Relaxed surfaces of CuCrO2 (R-3m)

Miller indices refer to the conventional cell with roughly a = 3.0 Å, c = 17.1 Å. A slab's termination, or an adsorbate's site, needn't be the most stable one. Unless it was free, the lattice is the bulk crystal's, which may come from another functional.

A (01-12) slab (6 Cr, 6 Cu and 12 O atoms), relaxed in r2SCAN+U:
24
Lattice="2.9893 0 0 0 5.9396 0 0 0 27.6008" pbc="T T F"
O 1.495 3.494 7.225
Cr 0 2.406 7.74
Cu 1.495 5.228 7.775
O 1.495 1.091 8.153
O 0 2.736 9.632
Cr 1.495 1.512 10.11
Cu 0 4.513 10.099
O 0 0.321 10.642
O 1.495 2.009 12.045
Cr 0 0.804 12.574
Cu 1.495 3.77 12.573
O 1.495 5.533 13.096
O 0 1.293 14.505
Cr 1.495 0.083 15.026
Cu 0 3.056 15.028
O 0 4.817 15.556
O 1.495 0.565 16.959
Cu 1.495 2.314 17.502
Cr 0 5.314 17.491
O 1.495 4.091 17.969
O 0 5.735 19.448
Cu 0 1.598 19.826
Cr 1.495 4.42 19.861
O 0 3.332 20.376
